Relaxed crystal structures

TbCu6Al6 (Immm), relaxed in r2SCAN:
{"group": "Immm", "cell": {"a": 4.999, "b": 8.543, "c": 8.687}, "sites": [["Tb", "2a", 0, 0, 0], ["Cu", "4h", 0, 0.2696, 0.5], ["Cu", "8k", 0.25, 0.25, 0.25], ["Al", "4g", 0, 0.3461, 0], ["Al", "4i", 0, 0, 0.3493], ["Al", "4j", 0.5, 0, 0.2029]]}

LaCu6Ag6 (Immm), relaxed in r2SCAN:
{"group": "Immm", "cell": {"a": 5.084, "b": 8.955, "c": 9.125}, "sites": [["La", "2a", 0, 0, 0], ["Ag", "4g", 0, 0.3507, 0], ["Ag", "4h", 0, 0.2918, 0.5], ["Ag", "4i", 0, 0, 0.3477], ["Cu", "4j", 0.5, 0, 0.2298], ["Cu", "8k", 0.25, 0.25, 0.25]]}

LaCu6Ag6 (Immm), relaxed in PBEsol:
{"group": "Immm", "cell": {"a": 5.049, "b": 8.856, "c": 9.022}, "sites": [["La", "2a", 0, 0, 0], ["Ag", "4g", 0, 0.3502, 0], ["Ag", "4h", 0, 0.2931, 0.5], ["Ag", "4i", 0, 0, 0.3482], ["Cu", "4j", 0.5, 0, 0.2292], ["Cu", "8k", 0.25, 0.25, 0.25]]}

ThCu6Al6 (Immm), relaxed in r2SCAN:
{"group": "Immm", "cell": {"a": 5.021, "b": 8.656, "c": 8.811}, "sites": [["Th", "2a", 0, 0, 0], ["Cu", "4h", 0, 0.2678, 0.5], ["Cu", "8k", 0.25, 0.25, 0.25], ["Al", "4g", 0, 0.3494, 0], ["Al", "4i", 0, 0, 0.3518], ["Al", "4j", 0.5, 0, 0.211]]}

LuCu6In6 (Immm), relaxed in r2SCAN:
{"group": "Immm", "cell": {"a": 5.405, "b": 9.063, "c": 9.148}, "sites": [["Lu", "2a", 0, 0, 0], ["Cu", "4h", 0, 0.2609, 0.5], ["Cu", "8k", 0.25, 0.25, 0.25], ["In", "4g", 0, 0.3369, 0], ["In", "4i", 0, 0, 0.3403], ["In", "4j", 0.5, 0, 0.178]]}

YMg12 (I4/mmm), relaxed in r2SCAN:
{"group": "I4/mmm", "cell": {"a": 10.218, "c": 5.869}, "sites": [["Y", "2a", 0, 0, 0], ["Mg", "8f", 0.25, 0.25, 0.25], ["Mg", "8i", 0.3511, 0, 0], ["Mg", "8j", 0.2892, 0.5, 0]]}
